Relaxed structures: Mg2PdO4

In Mg2PdO4, one Pd atom in 4 was replaced by Cu, Ir or Pt. All runs used one cell of 28 atoms, in which the atoms and the lattice relaxed.

Mg2PdO4 (Cmmm), relaxed in r2SCAN+rVV10:
{"group": "Cmmm", "cell": {"a": 5.924, "b": 8.457, "c": 2.993}, "sites": [["Mg", "4e", 0.25, 0.25, 0], ["O", "4g", 0.2237, 0.5, 0], ["O", "4j", 0, 0.2629, 0.5], ["Pd", "2c", 0, 0.5, 0.5]]}

Cu substituting for Pd in Mg2PdO4 (Cmmm), 1 in 4, spin-polarized, relaxed in HSE06:
{"group": "Fmmm", "cell": {"a": 5.96, "b": 11.941, "c": 16.757}, "sites": [["Cu", "4a", 0, 0, 0], ["Mg", "32p", 0.2497, 0.1255, 0.377], ["O", "8i", 0, 0, 0.1106], ["O", "8i", 0, 0, 0.3817], ["O", "16k", 0.25, 0.1404, 0.25], ["O", "16m", 0, 0.2496, 0.1316], ["O", "16o", 0.249, 0.1078, 0], ["Pd", "4b", 0, 0, 0.5], ["Pd", "8c", 0, 0.25, 0.25]]}

Cu substituting for Pd in Mg2PdO4 (Cmmm), 1 in 4, spin-polarized, relaxed in PBEsol:
{"group": "Fmmm", "cell": {"a": 5.987, "b": 11.932, "c": 16.802}, "sites": [["Cu", "4b", 0, 0, 0.5], ["Mg", "32p", 0.2499, 0.1253, 0.3768], ["O", "8i", 0, 0, 0.1191], ["O", "8i", 0, 0, 0.3886], ["O", "16k", 0.25, 0.1392, 0.25], ["O", "16m", 0, 0.2497, 0.3691], ["O", "16o", 0.2498, 0.1089, 0], ["Pd", "4a", 0, 0, 0], ["Pd", "8c", 0, 0.25, 0.25]]}

Cu substituting for Pd in Mg2PdO4 (Cmmm), 1 in 4, spin-polarized, relaxed in r2SCAN:
{"group": "Fmmm", "cell": {"a": 5.98, "b": 11.913, "c": 16.791}, "sites": [["Cu", "4a", 0, 0, 0], ["Mg", "32p", 0.25, 0.1254, 0.3769], ["O", "8i", 0, 0, 0.1112], ["O", "8i", 0, 0, 0.3808], ["O", "16k", 0.25, 0.1384, 0.25], ["O", "16m", 0, 0.2497, 0.1307], ["O", "16o", 0.2489, 0.1093, 0], ["Pd", "4b", 0, 0, 0.5], ["Pd", "8c", 0, 0.25, 0.25]]}

Cu substituting for Pd in Mg2PdO4 (Cmmm), 1 in 4, spin-polarized, relaxed in r2SCAN+rVV10:
{"group": "Fmmm", "cell": {"a": 5.963, "b": 11.858, "c": 16.743}, "sites": [["Cu", "4a", 0, 0, 0], ["Mg", "32p", 0.25, 0.1253, 0.1232], ["O", "8i", 0, 0, 0.1115], ["O", "8i", 0, 0, 0.3805], ["O", "16k", 0.25, 0.1376, 0.25], ["O", "16m", 0, 0.2497, 0.1305], ["O", "16o", 0.2485, 0.1098, 0], ["Pd", "4b", 0, 0, 0.5], ["Pd", "8c", 0, 0.25, 0.25]]}

Ir substituting for Pd in Mg2PdO4 (Cmmm), 1 in 4, spin-polarized, relaxed in HSE06:
{"group": "Fmmm", "cell": {"a": 6.018, "b": 11.926, "c": 16.938}, "sites": [["Ir", "4a", 0, 0, 0], ["Mg", "32p", 0.2478, 0.1254, 0.3751], ["O", "8i", 0, 0, 0.117], ["O", "8i", 0, 0, 0.3822], ["O", "16k", 0.25, 0.1413, 0.25], ["O", "16m", 0, 0.2492, 0.1328], ["O", "16o", 0.247, 0.1098, 0.5], ["Pd", "4b", 0, 0, 0.5], ["Pd", "8c", 0, 0.25, 0.25]]}

Ir substituting for Pd in Mg2PdO4 (Cmmm), 1 in 4, spin-polarized, relaxed in PBEsol:
{"group": "Fmmm", "cell": {"a": 6.026, "b": 11.912, "c": 17.011}, "sites": [["Ir", "4a", 0, 0, 0], ["Mg", "32p", 0.2489, 0.125, 0.3745], ["O", "8i", 0, 0, 0.1185], ["O", "8i", 0, 0, 0.3811], ["O", "16k", 0.25, 0.1399, 0.25], ["O", "16m", 0, 0.2495, 0.1321], ["O", "16o", 0.2498, 0.1101, 0.5], ["Pd", "4b", 0, 0, 0.5], ["Pd", "8c", 0, 0.25, 0.25]]}

Ir substituting for Pd in Mg2PdO4 (Cmmm), 1 in 4, spin-polarized, relaxed in r2SCAN:
{"group": "Fmmm", "cell": {"a": 6.037, "b": 11.898, "c": 16.972}, "sites": [["Ir", "4b", 0, 0, 0.5], ["Mg", "32p", 0.2477, 0.1253, 0.125], ["O", "8i", 0, 0, 0.1191], ["O", "8i", 0, 0, 0.3823], ["O", "16k", 0.25, 0.1393, 0.25], ["O", "16m", 0, 0.2491, 0.3682], ["O", "16o", 0.2482, 0.1113, 0], ["Pd", "4a", 0, 0, 0], ["Pd", "8c", 0, 0.25, 0.25]]}

Ir substituting for Pd in Mg2PdO4 (Cmmm), 1 in 4, spin-polarized, relaxed in r2SCAN+rVV10:
{"group": "Fmmm", "cell": {"a": 6.021, "b": 11.841, "c": 16.915}, "sites": [["Ir", "4a", 0, 0, 0], ["Mg", "32p", 0.2477, 0.1253, 0.375], ["O", "8i", 0, 0, 0.118], ["O", "8i", 0, 0, 0.3806], ["O", "16k", 0.25, 0.1386, 0.25], ["O", "16m", 0, 0.2491, 0.1315], ["O", "16o", 0.2481, 0.1121, 0.5], ["Pd", "4b", 0, 0, 0.5], ["Pd", "8c", 0, 0.25, 0.25]]}

Pt substituting for Pd in Mg2PdO4 (Cmmm), 1 in 4, relaxed in HSE06:
{"group": "Fmmm", "cell": {"a": 6.003, "b": 11.927, "c": 16.974}, "sites": [["Mg", "32p", 0.2494, 0.1251, 0.3747], ["O", "8i", 0, 0, 0.1183], ["O", "8i", 0, 0, 0.3827], ["O", "16k", 0.25, 0.1411, 0.25], ["O", "16m", 0, 0.2498, 0.1329], ["O", "16o", 0.2476, 0.1098, 0.5], ["Pd", "4b", 0, 0, 0.5], ["Pd", "8c", 0, 0.25, 0.25], ["Pt", "4a", 0, 0, 0]]}

Pt substituting for Pd in Mg2PdO4 (Cmmm), 1 in 4, relaxed in PBEsol:
{"group": "Fmmm", "cell": {"a": 6.028, "b": 11.929, "c": 16.997}, "sites": [["Mg", "32p", 0.2493, 0.1252, 0.1253], ["O", "8i", 0, 0, 0.1182], ["O", "8i", 0, 0, 0.381], ["O", "16k", 0.25, 0.14, 0.25], ["O", "16m", 0, 0.2498, 0.368], ["O", "16o", 0.248, 0.1108, 0], ["Pd", "4a", 0, 0, 0], ["Pd", "8c", 0, 0.25, 0.25], ["Pt", "4b", 0, 0, 0.5]]}

Pt substituting for Pd in Mg2PdO4 (Cmmm), 1 in 4, relaxed in r2SCAN:
{"group": "Fmmm", "cell": {"a": 6.023, "b": 11.906, "c": 16.997}, "sites": [["Mg", "32p", 0.2494, 0.1251, 0.3747], ["O", "8i", 0, 0, 0.1192], ["O", "8i", 0, 0, 0.3817], ["O", "16k", 0.25, 0.1392, 0.25], ["O", "16m", 0, 0.2498, 0.1319], ["O", "16o", 0.248, 0.1116, 0.5], ["Pd", "4b", 0, 0, 0.5], ["Pd", "8c", 0, 0.25, 0.25], ["Pt", "4a", 0, 0, 0]]}

Pt substituting for Pd in Mg2PdO4 (Cmmm), 1 in 4, relaxed in r2SCAN+rVV10:
{"group": "Fmmm", "cell": {"a": 6.007, "b": 11.851, "c": 16.939}, "sites": [["Mg", "32p", 0.2494, 0.1251, 0.3747], ["O", "8i", 0, 0, 0.1195], ["O", "8i", 0, 0, 0.3814], ["O", "16k", 0.25, 0.1385, 0.25], ["O", "16m", 0, 0.2498, 0.1316], ["O", "16o", 0.248, 0.1123, 0.5], ["Pd", "4b", 0, 0, 0.5], ["Pd", "8c", 0, 0.25, 0.25], ["Pt", "4a", 0, 0, 0]]}
